Relaxed point defects in TeAlGaO6 (P42nm)

Each is one defect in a periodic cell, named by the atoms that it adds and removes. Nearby atoms may have rearranged, and its site needn't be the most stable one. Unless it was free, the lattice is the bulk crystal's, which may come from another functional.

Al in place of one O atom (Al11Ga10O59Te10, charge +2, atomic moments summing to 0.9 μB), loosely relaxed in r2SCAN:
90
Lattice="0 4.5058 8.8541 9.0116 -4.5058 0 4.5058 9.0116 0" pbc="T T T"
Te 9.038 -4.407 0.035
Te 4.54 0.041 0.024
Te 8.973 -0.032 0.025
O 10.297 1.385 0.019
Te 9.013 4.492 0.029
Te 4.623 4.513 0.085
Ga 2.299 2.312 1.446
O 5.365 8.104 1.44
Ga 6.723 -2.253 1.463
O 5.36 -0.864 1.5
O 9.865 -0.851 1.491
O 3.648 0.846 1.494
O 8.114 0.826 1.503
Ga 6.771 2.25 1.497
Ga 11.295 2.189 1.484
O 9.919 3.654 1.48
O 8.104 5.348 1.483
O 12.6 5.31 1.488
O 5.359 3.579 1.604
O 3.58 5.316 1.597
Ga 6.885 6.878 1.581
O 1.323 1.331 2.826
O 7.674 -1.398 2.977
Al 4.552 0.018 2.994
Al 8.993 0.002 2.964
O 5.853 1.363 3.003
O 10.328 1.381 3.007
O 3.137 3.144 2.997
O 7.677 3.139 3.003
Al 4.483 4.51 3
Al 9.015 4.475 2.984
O 10.366 5.838 2.984
O 5.882 5.919 2.973
O 3.163 7.668 2.987
Al 4.524 9.002 2.976
O 7.735 7.663 3.052
O 3.663 0.852 4.396
O 8.055 0.904 4.356
Te 2.205 2.227 4.365
Te 6.716 2.283 4.426
Te 11.267 2.257 4.41
O 9.913 3.623 4.401
O 0.833 3.699 4.415
O 5.409 3.668 4.398
O 3.623 5.419 4.4
O 8.113 5.358 4.384
O 12.687 5.392 4.429
Te 11.289 6.719 4.403
O 9.997 8.131 4.408
O 5.463 8.163 4.394
Te 6.792 6.741 4.458
Ga 9 0.238 5.811
O 10.314 5.925 5.848
O 5.883 1.407 5.931
O 10.42 1.447 5.94
O 7.609 3.087 5.932
O 3.184 3.152 5.858
Ga 8.979 4.46 5.894
Ga 4.516 4.555 5.895
O 5.921 5.886 5.921
O 3.113 7.587 5.903
O 7.659 7.592 5.93
Ga 4.535 8.829 5.926
Ga 9.024 9.003 5.872
O 12.199 7.578 5.976
O 5.751 10.458 6.417
Al 4.369 11.301 7.113
O 3.384 9.868 7.292
Al 7.112 11.372 7.298
O 8.121 0.896 7.414
Al 6.722 2.257 7.396
O 5.37 3.599 7.44
O 9.921 3.637 7.434
O 3.597 5.394 7.448
O 8.123 5.396 7.428
Al 10.923 6.646 7.388
Al 2.296 6.819 7.409
Al 6.768 6.751 7.405
O 5.377 7.974 7.39
O 9.898 8.128 7.422
O 8.106 9.881 7.449
O 0.968 3.638 7.462
O 12.347 7.509 8.634
O 3.134 3.096 8.846
O 7.634 3.101 8.813
O 1.379 5.914 8.803
O 5.91 5.857 8.834
O 3.194 7.689 8.826
O 7.648 7.65 8.831
O 10.358 10.367 8.812

Al in place of one O atom (Al11Ga10O59Te10, charge +4, atomic moments summing to 0.8 μB), loosely relaxed in r2SCAN:
90
Lattice="0 4.5058 8.8541 9.0116 -4.5058 0 4.5058 9.0116 0" pbc="T T T"
Te 4.552 0.043 0.028
Te 8.991 -0.037 0.022
Te 8.999 4.505 0.048
Te 4.49 8.942 0.04
Te 4.477 4.465 0.07
Ga 2.227 2.233 1.45
Ga 6.769 -2.277 1.463
O 5.347 -0.874 1.507
O 9.83 -0.926 1.513
O 8.157 0.839 1.504
O 3.649 0.876 1.496
Ga 11.231 2.248 1.5
Ga 6.786 2.255 1.49
O 5.367 3.644 1.547
O 9.841 3.633 1.524
O 12.696 5.333 1.518
O 8.095 5.371 1.498
O 5.358 8.039 1.482
O 3.638 5.412 1.562
Ga 6.926 6.899 1.605
O 7.625 -1.397 3.013
Al 4.547 0.039 2.974
Al 8.96 -0.04 2.965
O 1.391 1.341 3.008
O 10.373 1.275 3.036
O 5.848 1.381 2.993
O 3.124 3.226 2.961
O 7.635 3.164 3.013
Al 8.982 4.462 3.003
Al 4.547 4.577 2.994
O 10.372 5.795 2.992
O 5.935 5.896 2.996
O 3.111 7.726 3.038
Al 4.528 9.013 3.001
O 7.712 7.719 3.081
O 8.071 0.904 4.322
O 3.683 0.927 4.399
Te 11.253 2.242 4.423
Te 2.365 2.263 4.365
Te 6.702 2.293 4.429
O 9.875 3.575 4.424
O 5.389 3.671 4.407
O 8.158 5.389 4.425
O 3.663 5.463 4.402
Te 11.151 6.756 4.406
O 5.41 8.105 4.382
O 9.891 8.148 4.406
Te 6.816 6.746 4.47
O 0.753 3.436 4.604
O 12.762 5.563 4.59
O 3.177 3.198 5.829
Ga 8.881 0.377 5.863
O 5.89 1.39 5.935
O 7.62 3.056 5.936
Ga 9.001 4.457 5.93
Ga 4.551 4.596 5.909
O 1.428 5.852 5.932
O 10.38 5.909 5.931
O 3.043 7.587 5.95
O 7.629 7.645 5.943
O 12.054 7.708 5.946
Ga 4.537 8.653 5.924
Ga 9.002 9.024 5.925
O 6.052 10.374 5.936
O 5.926 5.937 5.954
Al 4.529 11.261 6.06
O 3.709 10.043 7.229
Al 7.076 11.434 7.305
Al 6.712 2.266 7.421
O 5.356 3.595 7.431
O 9.885 3.554 7.447
O 3.617 5.412 7.448
O 8.139 5.394 7.434
Al 2.226 6.725 7.416
Al 6.824 6.746 7.434
Al 11.102 6.767 7.449
O 9.86 8.131 7.444
O 5.353 12.339 7.413
O 8.117 0.875 7.475
O 5.429 8.069 7.453
O 8.055 9.923 7.486
O 7.612 3.128 8.825
O 1.384 5.753 8.797
O 10.398 5.81 8.842
O 5.909 5.872 8.838
O 12.115 7.62 8.815
O 3.099 7.69 8.802
O 7.651 7.653 8.845
O 10.363 10.359 8.837
O 3.106 3.152 8.85

Al in place of one Te atom (Al11Ga10O60Te9, charge -3), loosely relaxed in r2SCAN:
90
Lattice="0 4.5058 8.8541 9.0116 -4.5058 0 4.5058 9.0116 0" pbc="T T T"
Al 0.001 0.002 0
Te 9.021 -0.001 0.011
Te 8.991 4.549 0.002
Ga 2.186 2.166 1.405
Ga 11.338 2.341 1.414
Ga 6.656 6.853 1.445
Ga 6.862 -2.338 1.464
O 5.405 -0.876 1.492
O 9.867 -0.846 1.509
O 3.688 0.837 1.488
O 8.155 0.869 1.502
Ga 6.765 2.254 1.463
O 5.37 3.636 1.484
O 9.836 3.672 1.492
O 3.657 5.352 1.492
O 8.112 5.387 1.493
O 12.663 5.361 1.479
O 5.358 8.159 1.478
Al 4.504 9.014 2.834
O 7.653 -1.329 3.016
Al 4.524 -0.018 2.961
Al 9.025 0.012 2.996
O 5.877 1.349 2.99
O 1.357 1.355 2.994
O 10.375 1.375 2.973
O 3.15 3.132 2.959
O 7.657 3.159 2.989
Al 4.5 4.489 2.954
Al 9.001 4.531 2.963
O 5.868 5.837 3.001
O 10.344 5.882 3.011
O 7.676 7.644 2.999
O 3.149 7.655 3.004
O 3.624 0.887 4.37
O 8.143 0.901 4.409
Te 6.778 2.246 4.429
Te 2.247 2.263 4.406
O 0.898 3.636 4.404
O 5.396 3.605 4.373
O 9.895 3.631 4.386
O 3.623 5.375 4.38
O 8.12 5.399 4.393
O 12.624 5.388 4.373
Te 2.253 6.756 4.421
Te 6.748 6.764 4.414
Te 11.272 6.76 4.435
O 5.388 8.119 4.365
O 9.898 8.132 4.398
O 5.892 1.408 5.902
O 10.42 1.403 5.904
O 3.134 3.096 5.892
O 7.612 3.136 5.901
Ga 4.522 4.486 5.892
Ga 9.021 4.519 5.9
O 5.906 5.898 5.909
O 10.403 5.918 5.931
O 3.115 7.603 5.917
O 7.609 7.619 5.908
O 12.113 7.618 5.913
Ga 4.5 9.007 5.864
Ga 8.997 9.033 5.895
O 5.91 10.39 5.885
Ga 9.017 -0.001 6.058
O 8.112 0.909 7.438
Al 6.849 2.176 7.404
O 0.907 3.6 7.437
O 5.442 3.598 7.402
O 9.912 3.626 7.408
O 3.65 5.389 7.411
O 8.114 5.416 7.418
Al 2.217 6.703 7.435
Al 6.759 6.76 7.393
Al 11.306 6.818 7.443
O 5.406 8.105 7.401
O 9.872 8.13 7.417
O 3.609 9.894 7.394
O 8.083 9.922 7.403
Al 6.674 11.342 7.386
O 3.185 3.108 8.803
O 7.635 3.186 8.815
O 1.379 5.874 8.795
O 5.884 5.865 8.811
O 10.362 5.866 8.821
O 12.142 7.644 8.8
O 3.162 7.654 8.809
O 7.637 7.656 8.811
Te 4.503 9.016 8.845
O 5.888 10.334 8.801
O 10.337 10.412 8.812
Te 4.53 4.465 8.852

Al in place of one Te atom (Al11Ga10O60Te9, charge -2, atomic moments summing to 0.9 μB), loosely relaxed in r2SCAN:
90
Lattice="0 4.5058 8.8541 9.0116 -4.5058 0 4.5058 9.0116 0" pbc="T T T"
Te 9.017 0.001 0.007
Te 8.993 4.543 0
Al 4.508 9.013 0.013
Ga 2.205 2.185 1.418
Ga 11.318 2.323 1.423
Ga 6.847 -2.324 1.464
O 5.399 -0.872 1.492
O 9.869 -0.854 1.498
O 3.675 0.839 1.484
O 8.158 0.867 1.499
Ga 6.764 2.254 1.462
O 5.366 3.64 1.484
O 9.849 3.67 1.487
O 3.654 5.359 1.485
O 8.12 5.382 1.491
O 12.666 5.358 1.47
Ga 6.676 6.837 1.451
O 5.358 8.16 1.47
Al 4.505 9.013 2.854
O 7.657 -1.336 3.009
Al 4.521 -0.014 2.963
Al 9.023 0.009 2.991
O 1.356 1.356 2.988
O 5.874 1.351 2.99
O 10.374 1.371 2.973
O 3.148 3.139 2.964
O 7.658 3.154 2.989
Al 4.501 4.494 2.958
Al 9.003 4.527 2.963
O 5.863 5.845 2.997
O 10.351 5.876 3.004
O 7.673 7.649 2.996
O 3.15 7.655 2.995
O 3.622 0.89 4.375
O 8.141 0.895 4.408
Te 6.774 2.245 4.432
Te 2.248 2.263 4.411
O 0.894 3.635 4.404
O 5.397 3.607 4.378
O 9.897 3.628 4.384
O 3.62 5.38 4.382
O 8.119 5.396 4.391
O 12.628 5.388 4.372
Te 2.252 6.757 4.422
Te 6.751 6.766 4.417
Te 11.273 6.758 4.433
O 5.39 8.124 4.368
O 9.901 8.13 4.396
O 5.899 1.4 5.91
O 10.415 1.401 5.91
O 3.124 3.105 5.899
O 7.619 3.124 5.909
Ga 4.518 4.492 5.893
Ga 9.019 4.516 5.897
O 5.903 5.9 5.91
O 10.405 5.912 5.926
O 3.114 7.607 5.915
O 7.613 7.617 5.911
O 12.118 7.619 5.917
Ga 4.502 9.009 5.868
Ga 9.002 9.025 5.893
O 5.903 10.4 5.894
Ga 9.015 0 6.025
Al 6.826 2.197 7.402
O 5.433 3.602 7.404
O 9.914 3.619 7.415
O 3.635 5.392 7.417
O 8.118 5.414 7.418
Al 2.232 6.72 7.419
Al 6.76 6.76 7.392
Al 11.291 6.8 7.424
O 5.403 8.107 7.403
O 9.887 8.128 7.422
O 3.607 9.902 7.404
O 8.091 9.918 7.402
Al 6.696 11.323 7.388
O 8.116 0.903 7.453
O 0.901 3.607 7.45
O 3.177 3.114 8.803
O 7.637 3.177 8.813
O 1.362 5.859 8.789
O 5.882 5.866 8.811
O 10.368 5.871 8.818
O 3.154 7.649 8.809
O 7.64 7.655 8.811
O 12.16 7.661 8.792
Te 4.506 9.012 8.844
O 5.885 10.344 8.802
O 10.345 10.407 8.811
Te 4.53 4.472 8.852

Te in place of one O atom (Al10Ga10O59Te11, charge +2), loosely relaxed in r2SCAN:
90
Lattice="0 4.5058 8.8541 9.0116 -4.5058 0 4.5058 9.0116 0" pbc="T T T"
O 12.424 5.136 1.41
Ga 6.717 -2.335 1.463
O 5.449 -0.914 1.491
O 3.744 0.681 1.509
O 8.121 0.821 1.493
Ga 11.152 2.171 1.482
Ga 6.849 2.255 1.468
O 5.324 3.636 1.457
O 9.847 3.625 1.48
O 8.143 5.341 1.489
O 3.663 5.398 1.477
Ga 6.827 6.781 1.482
O 5.332 8.159 1.473
O 9.794 -0.837 1.566
Ga 3.763 2.502 1.652
Te 1.305 1.805 1.905
Al 4.271 8.796 2.938
O 7.683 -1.433 2.973
Al 4.599 -0.101 3.021
Al 8.924 0.045 3.045
O 10.299 1.336 3.029
O 5.791 1.438 2.955
O 7.655 3.149 2.985
Al 8.993 4.497 2.969
O 10.352 5.822 3.005
O 5.874 5.948 2.98
O 3.051 7.541 2.999
O 7.708 7.64 2.996
Al 4.553 4.725 3.061
O 3.384 3.373 3.2
O 12.651 5.35 4.33
O 5.435 8.206 4.303
O 3.688 0.835 4.379
O 8.008 0.889 4.392
Te 6.716 2.303 4.437
O 9.869 3.608 4.393
O 0.845 3.706 4.418
O 5.504 3.772 4.44
O 8.089 5.383 4.39
Te 11.276 6.712 4.427
O 9.966 8.097 4.403
Te 2.253 2.244 4.51
Te 11.182 2.223 4.495
O 3.63 5.499 4.467
Te 6.784 6.79 4.45
Ga 8.96 -0.016 5.873
O 5.854 1.436 5.907
O 7.651 3.066 5.932
Ga 4.486 4.542 5.914
Ga 8.983 4.485 5.883
O 10.38 5.855 5.898
O 5.856 5.987 5.924
O 3.084 7.633 5.933
O 7.633 7.626 5.927
O 12.116 7.551 5.912
Ga 4.535 9.009 5.861
Ga 9.022 9.02 5.89
O 10.359 1.397 5.991
O 3.126 3.114 5.959
O 5.896 10.397 6.04
O 8.004 0.787 7.38
Al 6.759 2.207 7.372
O 0.882 3.579 7.412
O 5.471 3.615 7.376
O 8.047 5.382 7.402
Al 11.189 6.709 7.361
Al 2.264 6.768 7.439
Al 6.73 6.792 7.396
O 9.898 8.095 7.411
O 5.419 8.165 7.417
O 3.563 9.91 7.363
O 8.102 9.884 7.427
Al 6.785 11.256 7.416
O 9.907 3.609 7.456
O 3.599 5.374 7.492
O 3.185 3.117 8.823
O 7.677 3.053 8.823
Te 4.601 4.412 8.83
Te 8.927 4.499 8.821
O 1.169 5.848 8.778
O 10.311 5.814 8.823
O 5.838 5.893 8.844
O 12.092 7.494 8.793
O 7.641 7.632 8.812
O 3.219 7.68 8.818
Te 13.378 8.861 8.782
Te 9.004 9.001 8.847
Te 4.514 9.14 8.782
O 10.327 10.388 8.784
O 5.891 10.428 8.851

Te in place of one O atom (Al10Ga10O59Te11, charge +4), loosely relaxed in r2SCAN:
90
Lattice="0 4.5058 8.8541 9.0116 -4.5058 0 4.5058 9.0116 0" pbc="T T T"
Te 4.654 0.016 0.023
Te 8.95 0 0.001
Te 4.461 4.431 0.03
Te 13.341 4.462 0.029
Te 9.116 4.42 0.056
O 5.913 5.763 0.118
O 9.825 -0.938 1.413
O 3.687 0.844 1.424
Ga 2.246 2.21 1.379
O 5.278 8.073 1.423
Ga 6.751 -2.276 1.467
O 5.347 -0.926 1.491
O 8.151 0.855 1.492
Ga 11.243 2.165 1.464
Ga 6.796 2.275 1.474
O 5.306 3.576 1.488
O 9.88 3.56 1.541
O 3.645 5.332 1.484
O 12.612 5.339 1.501
O 8.224 5.388 1.452
Ga 6.791 6.783 1.507
O 1.329 1.245 2.746
Al 8.981 -0.057 2.935
O 5.886 1.335 2.949
O 3.08 3.107 2.93
O 7.642 -1.411 2.972
Al 4.534 0 2.971
O 10.375 1.264 2.96
O 7.615 3.194 2.982
Al 4.468 4.465 2.975
Al 9.011 4.471 2.984
O 10.418 5.745 2.986
O 5.858 5.868 3.008
O 3.149 7.598 3.013
O 7.645 7.68 2.964
Al 4.501 8.94 2.952
Te 2.123 2.118 4.244
O 8.115 0.933 4.328
O 9.926 8.026 4.327
O 3.715 0.853 4.36
Te 6.734 2.246 4.397
O 9.855 3.486 4.418
O 0.797 3.647 4.355
O 5.334 3.566 4.366
O 3.617 5.348 4.419
O 8.151 5.411 4.368
O 12.748 5.402 4.416
Te 2.221 6.662 4.388
Te 11.272 6.677 4.402
Te 6.793 6.767 4.419
O 5.44 8.174 4.423
Ga 8.802 -0.029 5.78
Ga 9.134 8.928 5.799
O 5.932 1.354 5.899
O 7.559 3.126 5.892
Ga 4.681 4.505 5.858
Ga 8.951 4.504 5.867
O 10.44 5.794 5.892
O 5.939 5.931 5.919
O 3.021 7.57 5.894
O 7.64 7.646 5.906
O 12.062 7.562 5.913
Ga 4.367 8.831 5.876
O 1.466 5.738 6.027
O 3.018 3.316 6.154
Te 6.639 10.797 7.195
Al 2.246 4.501 7.285
O 8.089 0.868 7.389
Al 6.762 2.233 7.372
O 0.749 3.528 7.398
O 5.42 3.588 7.419
O 9.788 3.599 7.393
O 8.116 5.421 7.405
O 3.714 5.481 7.43
Al 11.209 6.684 7.367
Al 6.834 6.774 7.38
Al 2.134 7.006 7.361
O 9.906 8.055 7.404
O 5.45 8.171 7.397
O 3.702 9.916 7.398
O 8.295 9.892 7.408
O 1.449 5.662 8.613
O 2.98 3.254 8.676
O 7.604 3.131 8.801
O 10.387 5.791 8.793
O 5.936 5.898 8.797
O 3.077 7.649 8.759
O 12.071 7.585 8.798
O 7.652 7.694 8.81
O 10.424 10.314 8.806

Te in place of one O atom (Al10Ga10O59Te11, charge +6), loosely relaxed in r2SCAN:
90
Lattice="0 4.5058 8.8541 9.0116 -4.5058 0 4.5058 9.0116 0" pbc="T T T"
O 7.636 -1.383 0.003
Te 8.988 0.023 0.017
Te 4.286 4.282 0.036
Te 4.477 0.172 0.052
Te 9.029 4.382 0.069
Te 13.393 4.522 0.055
O 8.068 5.337 1.437
O 5.367 8.071 1.403
Ga 6.706 -2.178 1.495
O 5.333 -0.767 1.477
O 9.835 -0.846 1.495
O 8.095 0.845 1.494
O 3.524 0.86 1.514
Ga 2.066 2.197 1.47
Ga 11.229 2.217 1.478
Ga 6.776 2.257 1.507
O 5.38 3.706 1.462
O 12.557 5.325 1.527
O 3.649 5.36 1.453
O 9.895 3.676 1.551
Ga 6.921 6.887 1.586
O 7.663 -1.387 3.004
Al 8.954 -0.001 2.962
Al 4.506 0.058 2.999
O 1.289 1.313 2.995
O 10.285 1.352 2.979
O 5.766 1.454 3.006
O 3.138 3.135 2.95
O 7.6 3.203 3.009
Al 8.969 4.543 3.011
Al 4.5 4.551 2.982
O 5.873 5.901 2.975
O 10.289 5.922 2.966
O 3.13 7.585 2.985
Al 4.436 8.949 2.991
O 7.691 7.712 3.061
O 3.587 0.898 4.447
O 7.977 0.89 4.379
Te 2.241 2.244 4.352
Te 11.16 2.25 4.406
Te 6.688 2.328 4.429
O 0.913 3.615 4.41
O 9.873 3.659 4.391
O 12.542 5.309 4.386
O 3.518 5.368 4.379
O 8.08 5.416 4.419
Te 11.258 6.729 4.422
Te 6.74 6.775 4.45
O 5.36 8.105 4.396
O 9.955 8.174 4.368
O 5.305 3.68 4.464
Ga 8.886 0.034 5.814
O 5.715 10.346 5.773
O 10.287 1.379 5.88
O 7.616 3.115 5.898
Ga 9.008 4.545 5.905
Ga 4.478 4.786 5.875
O 10.383 5.921 5.931
O 3.025 7.533 5.946
O 7.597 7.617 5.939
O 12.131 7.572 5.917
Ga 9.049 8.816 5.851
Ga 4.349 8.863 5.857
O 5.728 1.533 6.045
O 5.87 6.004 5.968
O 3.056 2.903 6.153
Al 4.482 2.258 7.255
O 8.051 0.838 7.412
Al 7.026 2.288 7.398
O 9.833 3.597 7.425
O 0.815 3.688 7.369
O 5.405 3.747 7.414
O 3.502 5.388 7.426
O 8.063 5.383 7.437
Al 2.064 6.693 7.355
Al 6.795 6.763 7.418
Al 11.237 6.754 7.393
O 9.917 8.111 7.433
O 8.042 9.773 7.419
O 5.432 8.223 7.471
O 3.691 9.943 7.474
Te 6.217 11.024 7.49
O 3.277 3.026 8.73
O 10.152 10.512 8.66
O 1.243 5.826 8.805
O 10.368 5.865 8.813
O 5.802 5.996 8.826
O 2.989 7.51 8.794
O 7.66 7.605 8.841
O 12.127 7.623 8.816

Te in place of one O atom (Al10Ga10O59Te11, charge -2), loosely relaxed in r2SCAN:
90
Lattice="0 4.5058 8.8541 9.0116 -4.5058 0 4.5058 9.0116 0" pbc="T T T"
O 7.656 3.169 0.018
Te 9.015 4.53 0.005
O 12.534 5.38 1.247
O 5.288 7.95 1.177
O 9.892 -0.731 1.449
O 3.744 0.989 1.421
Ga 11.217 2.241 1.421
Ga 2.386 2.37 1.428
O 3.567 5.345 1.42
Ga 6.893 6.743 1.413
Ga 6.714 -2.201 1.461
O 5.37 -0.811 1.466
O 8.115 0.883 1.5
Ga 6.733 2.271 1.494
O 5.359 3.687 1.474
O 9.889 3.665 1.487
O 8.183 5.349 1.523
O 7.556 7.892 2.722
Te 0.606 1.286 2.779
O 5.612 6.076 2.786
Al 4.443 0.029 2.934
Al 4.516 4.567 2.927
Al 4.895 7.757 2.916
O 7.535 -1.257 3.014
Al 8.989 0.044 2.972
O 5.831 1.397 3.01
O 10.349 1.37 2.971
O 3.238 3.235 2.996
O 7.668 3.153 2.974
Al 9.073 4.467 2.984
O 10.359 5.873 2.959
O 3.142 7.565 2.957
O 3.685 0.894 4.424
O 8.093 0.946 4.368
Te 6.751 2.303 4.427
O 9.965 3.574 4.381
O 5.463 3.738 4.363
O 0.906 3.772 4.401
O 8.268 5.21 4.413
O 3.64 5.407 4.403
O 9.781 8.089 4.374
Te 2.303 2.295 4.484
Te 2.242 6.711 4.452
Te 11.174 6.771 4.458
O 12.352 5.354 4.615
Te 6.962 6.75 4.611
O 5.307 8.002 4.611
Ga 8.965 0.013 5.839
O 10.374 1.392 5.929
O 5.876 1.452 5.904
O 7.621 3.113 5.931
O 3.158 3.152 5.938
Ga 9.066 4.464 5.918
Ga 4.577 4.573 5.902
O 3.08 7.583 5.942
O 12.032 7.694 5.908
Ga 4.471 9.065 5.898
Ga 9.012 9.051 5.919
O 10.271 6.003 5.987
O 5.918 10.424 6.023
O 5.97 5.864 6.089
O 7.674 7.686 6.168
O 8.056 0.913 7.325
O 0.847 3.589 7.333
Al 6.747 2.276 7.393
O 5.416 3.618 7.42
O 9.906 3.624 7.435
O 3.625 5.428 7.407
O 8.097 5.407 7.435
Al 2.235 6.751 7.38
Al 11.228 6.792 7.38
O 5.371 8.113 7.437
O 9.936 8.194 7.438
O 3.581 9.94 7.426
Al 6.749 11.283 7.4
Al 6.753 6.79 7.477
O 8.141 9.97 7.451
Te 8.966 0.007 8.729
O 1.343 5.839 8.697
O 3.154 3.182 8.753
O 7.637 3.169 8.808
Te 4.521 4.538 8.833
O 5.897 5.89 8.841
O 10.321 5.931 8.78
O 3.135 7.682 8.762
O 12.098 7.658 8.757
Te 4.518 9.052 8.829
O 5.936 10.333 8.788
O 10.336 10.431 8.812
Te 8.979 4.551 8.851

Te in place of one O atom (Al10Ga10O59Te11, charge -4), loosely relaxed in r2SCAN:
90
Lattice="0 4.5058 8.8541 9.0116 -4.5058 0 4.5058 9.0116 0" pbc="T T T"
Te 9.034 4.505 0.005
Ga 2.416 2.485 1.326
O 5.572 -0.772 1.402
O 3.924 1.011 1.392
Ga 11.182 2.181 1.412
Ga 6.774 2.257 1.445
O 5.41 3.67 1.432
O 3.673 5.393 1.449
Ga 6.724 -2.299 1.503
O 9.859 -0.845 1.491
O 8.123 0.817 1.478
O 9.841 3.619 1.505
O 8.157 5.313 1.471
Ga 6.836 6.758 1.498
O 5.327 7.941 1.605
O 12.254 5.211 1.742
O 8.03 7.598 2.669
Te 1.597 0.642 2.756
Al 4.59 0.019 2.918
O 3.259 3.307 2.938
Al 4.58 4.571 2.932
O 5.934 5.762 2.934
O 7.626 -1.362 3.033
Al 8.961 -0.026 2.981
O 10.296 1.27 2.99
O 5.907 1.379 2.964
O 11.938 2.972 2.962
O 7.657 3.141 2.979
Al 8.968 4.504 2.993
O 10.234 5.908 3.063
Al 3.909 8.868 3.139
O 8.084 0.897 4.372
O 3.845 0.98 4.433
Te 6.752 2.266 4.431
O 5.409 3.634 4.383
O 9.865 3.561 4.389
O 0.843 3.675 4.406
O 8.125 5.324 4.407
O 3.619 5.397 4.397
Te 6.799 6.86 4.419
O 9.918 8.195 4.407
Te 11.177 2.148 4.47
Te 2.353 2.363 4.484
O 12.43 5.412 4.516
Te 11.162 6.796 4.462
O 4.865 7.978 4.47
Ga 8.958 -0.042 5.893
O 10.373 1.321 5.949
O 5.885 1.436 5.916
O 7.611 3.124 5.904
Ga 8.99 4.514 5.884
Ga 4.61 4.595 5.88
O 2.964 7.621 5.927
O 12.064 7.61 5.922
Ga 8.989 9.044 5.932
Ga 4.542 9.051 5.912
O 3.179 3.196 5.961
O 5.973 5.903 5.978
O 10.317 5.946 5.968
O 5.984 10.403 6.002
O 7.765 7.646 6.147
O 8.009 0.888 7.232
O 0.882 3.563 7.328
Al 6.777 2.215 7.372
O 5.475 3.608 7.397
O 9.894 3.612 7.39
O 8.087 5.345 7.437
O 3.714 5.454 7.378
Al 2.284 6.776 7.365
Al 6.818 6.783 7.389
Al 11.246 6.753 7.403
O 5.449 8.154 7.416
O 9.965 8.161 7.446
O 3.638 9.95 7.383
Al 6.762 11.334 7.409
O 8.15 9.976 7.471
O 1.573 6.002 8.739
O 3.217 7.792 8.709
Te 8.951 0.035 8.831
O 7.708 3.02 8.815
O 3.177 3.222 8.784
Te 8.979 4.449 8.842
Te 4.598 4.53 8.81
O 10.325 5.819 8.788
O 5.959 5.904 8.759
O 12.072 7.537 8.803
O 7.695 7.635 8.833
Te 4.585 9.098 8.826
O 5.942 10.418 8.811
O 10.355 10.401 8.81

Te in place of one O atom (Al10Ga10O59Te11, charge +3, atomic moments summing to 0.9 μB), loosely relaxed in r2SCAN:
90
Lattice="0 4.5058 8.8541 9.0116 -4.5058 0 4.5058 9.0116 0" pbc="T T T"
Te 4.441 4.395 0.04
Te 13.345 4.47 0.014
Te 4.715 0.04 0.057
Te 9.123 4.435 0.051
O 5.871 5.675 0.153
O 9.834 -0.945 1.417
Ga 2.261 2.181 1.415
O 5.264 8.07 1.421
Ga 6.757 -2.261 1.475
O 3.706 0.891 1.518
O 8.165 0.856 1.486
Ga 11.254 2.17 1.463
Ga 6.812 2.289 1.482
O 5.278 3.539 1.507
O 9.891 3.574 1.535
O 3.622 5.306 1.491
O 12.606 5.341 1.488
O 8.225 5.397 1.45
Ga 6.752 6.763 1.503
O 5.436 -0.876 1.588
O 1.306 1.251 2.763
Al 8.987 -0.055 2.934
Al 4.496 8.948 2.948
O 7.668 -1.421 2.987
Al 4.535 0.019 2.991
O 10.368 1.275 2.95
O 5.902 1.351 2.964
O 3.054 3.115 2.973
O 7.626 3.209 2.979
Al 4.451 4.448 2.981
Al 9.016 4.484 2.979
O 10.427 5.746 2.992
O 5.855 5.859 3.009
O 3.144 7.606 3.005
O 7.641 7.676 2.951
O 8.116 0.941 4.317
Te 2.099 2.121 4.285
O 9.925 8.027 4.343
O 3.717 0.859 4.384
Te 11.226 2.159 4.382
Te 6.74 2.263 4.399
O 9.857 3.497 4.398
O 5.346 3.584 4.369
O 0.792 3.66 4.359
O 3.618 5.368 4.403
O 8.161 5.415 4.37
O 12.742 5.399 4.42
Te 11.274 6.684 4.406
Te 6.798 6.766 4.413
O 5.434 8.167 4.418
Ga 8.792 -0.008 5.779
Ga 9.134 8.942 5.808
O 5.95 1.354 5.893
O 7.603 3.116 5.879
Ga 4.655 4.523 5.866
Ga 8.979 4.494 5.867
O 10.444 5.794 5.896
O 5.951 5.936 5.91
O 2.997 7.604 5.869
O 7.647 7.648 5.901
O 12.061 7.566 5.913
Ga 4.374 8.83 5.878
O 1.439 5.747 5.998
O 3.009 3.293 6.105
O 0.697 3.559 7.344
O 5.484 3.613 7.335
Al 2.257 4.463 7.265
O 3.652 5.535 7.33
Al 2.179 6.955 7.348
Te 6.621 10.786 7.26
O 8.07 0.894 7.397
Al 6.757 2.26 7.361
O 9.821 3.577 7.399
O 8.139 5.417 7.4
Al 11.219 6.682 7.369
Al 6.851 6.778 7.369
O 5.424 8.135 7.396
O 9.924 8.06 7.409
O 3.686 9.893 7.407
O 8.29 9.869 7.401
O 2.803 3.079 8.579
O 1.46 5.625 8.616
O 7.609 3.142 8.802
O 10.394 5.793 8.793
O 5.978 5.937 8.798
O 3.06 7.623 8.776
O 12.077 7.584 8.796
O 7.666 7.704 8.809
O 10.409 10.35 8.808
Te 8.97 4.496 8.851
